Relaxed surfaces of Zn2I3Br3 (C2)

Miller indices refer to the conventional cell with roughly a = 11.8 Å, b = 6.0 Å, c = 9.4 Å, beta = 116.1°. A slab's termination, or an adsorbate's site, needn't be the most stable one. Unless it was free, the lattice is the bulk crystal's, which may come from another functional.

A (11-1) slab (18 Br, 18 I and 12 Zn atoms), relaxed in r2SCAN with the first 18 atoms held:
48
Lattice="9.1958 0 0 0.2516 13.2949 0 0 0 29.0606" pbc="T T F"
Br 7.532 1.277 12.067
Br 7.658 7.924 12.067
Br 5.837 4.71 13.215
Br 5.963 11.358 13.215
Zn 6.231 0.341 13.887
Zn 6.356 6.988 13.887
Br 4.074 1.414 14.212
Br 4.2 8.061 14.212
Zn 4.403 3.714 14.907
Zn 4.529 10.361 14.907
I 2.089 4.894 14.992
I 2.214 11.541 14.992
I 0.299 2.617 15.483
I 0.425 9.264 15.483
I 7.677 0.378 16.046
I 7.803 7.025 16.046
Br 5.627 3.949 16.994
Br 5.752 10.596 16.994
Br 0.54 12.006 7.057
Br 8.028 8.652 8.279
Br 7.846 2.045 8.392
Zn 8.613 11.027 8.775
Br 6.118 5.449 9.229
Br 6.334 11.914 9.284
Zn 7.964 4.043 9.628
Zn 6.538 7.781 9.916
I 4.175 8.93 9.918
Zn 6.309 0.893 9.961
I 4.044 2.129 10.011
I 2.431 6.74 10.48
I 2.473 13.131 10.616
I 0.656 10.959 11.139
I 0.649 4.395 11.248
Br 3.659 0.729 17.921
Br 4.113 7.355 18.206
Zn 4.319 2.882 18.716
Zn 4.477 9.746 18.874
Zn 2.179 6.385 19.096
Br 2.186 4.022 19.222
Br 2.333 10.756 19.211
I 0.085 0.883 19.881
Zn 2.755 13.081 19.889
I 0.153 7.53 19.957
I 7.433 5.024 20.424
I 7.783 11.943 20.398
I 5.704 2.831 20.947
I 5.936 9.681 21.001
Br 3.719 0.254 21.807

A (001) slab (12 Br, 12 I and 8 Zn atoms), relaxed in r2SCAN with the first 18 atoms held:
32
Lattice="5.9198 0 0 0 11.9069 0 0 0 31.3711" pbc="T T F"
Br 4.516 0 11.413
Br 1.556 5.953 11.413
Zn 2.976 4.105 12.103
Zn 0.016 10.058 12.103
Br 1.465 2.281 12.625
Br 4.425 8.234 12.625
I 4.324 4.703 14.244
I 1.364 10.657 14.244
I 4.281 2.144 15.686
I 1.321 8.097 15.686
I 1.364 5.538 17.127
I 4.324 11.491 17.127
Br 1.465 2.007 18.746
Br 4.425 7.96 18.746
Zn 2.976 0.183 19.268
Zn 0.016 6.136 19.268
Br 4.516 4.288 19.958
Br 1.556 10.241 19.958
I 5.034 10.418 7.968
I 0.626 1.082 8.201
I 4.107 7.621 8.318
Br 4.431 3.694 10.21
Br 1.649 9.729 10.376
Zn 0.01 1.801 10.678
Zn 3.016 7.777 10.71
Zn 0.056 2.464 20.662
Zn 2.97 8.44 20.693
Br 4.608 0.512 20.996
Br 1.471 6.547 21.161
I 1.147 2.62 23.053
I 3.586 9.159 23.17
I 2.074 11.73 23.403

A (11-1) slab (9 Br, 9 I and 6 Zn atoms), relaxed in r2SCAN with the first 8 atoms held:
24
Lattice="6.6487 0 0 -0.174 9.1941 0 0 0 27.912" pbc="T T F"
Br 1.829 5.747 12.067
Zn 6.19 6.223 12.738
Br 5.158 4.047 13.063
I 1.716 1.996 13.843
Zn 2.852 4.332 13.759
I 4.027 0.249 14.335
I 6.126 7.669 14.897
Br 2.594 5.551 15.845
Br 4.351 7.766 7.203
Br 1.076 6.058 7.927
Zn 2.421 7.892 8.588
I 4.326 3.925 8.711
Zn 5.466 6.231 8.827
I -0.018 2.171 9.399
I 2.287 0.449 10.322
Br 5.239 7.483 10.846
Br 5.805 3.687 16.807
Zn 3.624 4.213 17.689
Br 2.489 2.112 17.966
I 5.811 0.045 18.661
Zn 0.179 2.482 18.746
I 1.323 7.459 19.185
I 3.591 5.729 19.782
Br 6.454 3.7 20.664

A (20-1) slab (18 Br, 18 I and 12 Zn atoms), relaxed in r2SCAN with the first 22 atoms held:
48
Lattice="9.1958 0 0 -3.8109 11.2095 0 0 0 31.8104" pbc="T T F"
I 6.903 0.906 12.298
I 4.998 6.511 12.298
Br -0.326 4.498 12.983
Br -2.232 10.103 12.983
I 3.422 2.849 13.669
I 1.517 8.454 13.669
Zn 1.107 3.486 14.666
Zn -0.798 9.091 14.666
Br -0.116 1.54 15.454
Br -2.021 7.145 15.454
I 5.212 3.503 15.905
I 3.306 9.107 15.905
Br 1.436 5.194 16.356
Br -0.469 10.799 16.356
Zn 1.186 0.386 17.145
Zn -0.72 5.991 17.145
I 7.029 4.075 18.141
I 5.124 9.68 18.141
Br 1.705 2.062 18.827
Br -0.2 7.667 18.827
I 5.453 0.413 19.512
I 3.548 6.018 19.512
Br 6.738 6.933 7.054
I 1.39 5.559 7.754
I -0.478 10.864 7.804
Zn -1.046 6.09 8.648
Zn 1.406 0.065 9.376
Br 7.112 3.972 9.504
Br 5.156 9.629 9.655
I 3.142 6.034 9.998
I 5.162 0.332 10.077
Br 1.321 2.159 10.437
Br -0.589 7.622 10.545
Zn -0.915 2.892 11.264
Zn -2.729 8.357 11.327
Zn 3.191 1.144 20.523
Zn 1.225 6.6 20.504
Br 0.015 4.69 21.263
Br -1.981 10.429 21.377
I 7.242 1.144 21.794
I 5.253 6.644 21.751
Br 1.512 8.392 22.163
Br 3.428 2.732 22.287
Zn -0.793 8.715 22.448
Zn 1.332 3.754 23.156
I -0.264 1.832 24.041
I -2.085 7.227 24.019
Br 1.909 5.3 24.747

A (110) slab (9 Br, 9 I and 6 Zn atoms), relaxed in r2SCAN with the first 10 atoms held:
24
Lattice="6.6487 0 0 -2.8094 8.7561 0 0 0 29.2782" pbc="T T F"
I -0.349 5.219 11.792
Br 5.332 1.193 12.313
Zn 3.026 1.82 12.728
Br 2.768 4.001 13.767
I -0.919 8.692 14.112
I 1.392 7.525 15.501
Br -0.633 3.193 15.707
Zn 3.729 3.964 15.993
I 3.664 6.374 16.965
Br 2.697 2.348 17.487
Br 1.51 0.196 6.893
Zn 6.237 0.557 8.016
Br 5.424 2.742 8.591
I 1.772 7.508 8.802
I 4.01 6.324 10.277
Br 1.997 2.013 10.537
Zn -0.283 2.83 10.825
Zn 0.413 3.005 17.889
Br 0.103 5.211 18.878
I 5.915 1.188 19.371
Zn 1.628 5.431 20.689
I -1.256 8.688 20.661
Br 3.343 4.046 21.142
I 1.021 7.462 22.11
